Relaxed structures: Im-3m Mo(100) on P42/mnm ZnF2(100)

3 cells of Mo(100) on 2 of ZnF2(100), with [001] along [001]; the film is strained by −0.5% and −0.9% in the plane and +0.5% along its normal. The learned potential PET-MAD placed the film on the substrate, for up to three pairs of terminations. DFT then relaxed up to 6 Å on each side of the interface, with the rest of the substrate held and the rest of the film rigid, and the same atoms of each slab alone.

The interface (F32Mo24Zn16), relaxed in r2SCAN+rVV10:
72
Lattice="3.132 0 0 0 9.3659 0 0 0 44.8" pbc="T T F"
F 3.129 1.724 6.946
F 3.129 6.408 6.946
Zn 1.564 2.306 7.919
Zn 1.564 6.989 7.919
F 3.131 3.37 8.795
F 3.131 8.053 8.795
F 1.568 0.973 9.409
F 1.568 5.656 9.409
Zn 0.001 0.006 10.294
Zn 0.001 4.689 10.294
F 1.568 3.748 11.197
F 1.568 8.43 11.197
F 0 1.41 11.732
F 0 6.093 11.732
Zn 1.566 2.341 12.638
Zn 1.566 7.024 12.638
F 0 3.265 13.562
F 0 7.948 13.562
F 1.566 0.923 14.056
F 1.566 5.606 14.056
Zn 0 0 14.98
Zn 0 4.683 14.98
F 1.566 3.76 15.903
F 1.566 8.443 15.903
F 0 1.418 16.398
F 0 6.101 16.398
Zn 1.566 2.341 17.321
Zn 1.566 7.024 17.321
F 0 3.265 18.245
F 0 7.948 18.245
F 1.566 0.923 18.739
F 1.566 5.606 18.739
Zn 0 0 19.663
Zn 0 4.683 19.663
F 1.566 3.808 20.599
F 1.566 8.427 20.588
F 0 1.486 21.064
F 0 6.06 21.073
Zn 1.567 2.447 22.02
Zn 1.566 6.921 21.989
F 0.001 7.87 22.849
F 0.001 3.275 23.043
F 1.567 0.872 23.25
F 1.567 5.578 23.501
Zn 0.001 9.362 24.089
Zn 0.003 4.726 24.624
F 1.567 8.356 25.027
F 0.003 1.492 25.432
Mo 1.573 1.611 27.006
Mo 1.57 4.716 26.978
Mo 1.568 7.85 27.072
Mo 0 3.177 28.43
Mo 0.001 6.301 28.441
Mo 0 0.011 28.466
Mo 1.566 1.603 30.072
Mo 1.566 4.733 30.073
Mo 1.566 7.827 30.11
Mo 0 0.04 31.6
Mo 0 3.158 31.594
Mo 0 6.276 31.606
Mo 1.566 1.598 33.208
Mo 1.566 4.72 33.208
Mo 1.566 7.842 33.208
Mo 0.002 0.038 34.75
Mo 0.002 3.16 34.75
Mo 0.002 6.282 34.75
Mo 1.569 1.598 36.416
Mo 1.569 4.72 36.416
Mo 1.569 7.842 36.416
Mo 0.01 0.041 37.786
Mo 0.01 3.163 37.786
Mo 0.01 6.285 37.786

The strained slab of Im-3m Mo(100) alone (Mo24), relaxed in r2SCAN+rVV10:
24
Lattice="3.132 0 0 0 9.3659 0 0 0 24" pbc="T T F"
Mo 1.583 1.563 6.659
Mo 1.583 4.685 6.659
Mo 1.583 7.807 6.659
Mo 0.013 0.001 8.032
Mo 0.013 3.123 8.032
Mo 0.013 6.245 8.032
Mo 1.579 1.562 9.673
Mo 1.579 4.684 9.673
Mo 1.579 7.806 9.673
Mo 0.013 0.001 11.2
Mo 0.013 3.123 11.2
Mo 0.013 6.245 11.2
Mo 1.578 1.562 12.801
Mo 1.578 4.684 12.801
Mo 1.578 7.806 12.801
Mo 0.015 0.002 14.343
Mo 0.015 3.124 14.343
Mo 0.015 6.246 14.343
Mo 1.581 1.562 16.01
Mo 1.581 4.684 16.01
Mo 1.581 7.806 16.01
Mo 0.022 0.005 17.38
Mo 0.022 3.127 17.38
Mo 0.022 6.249 17.38
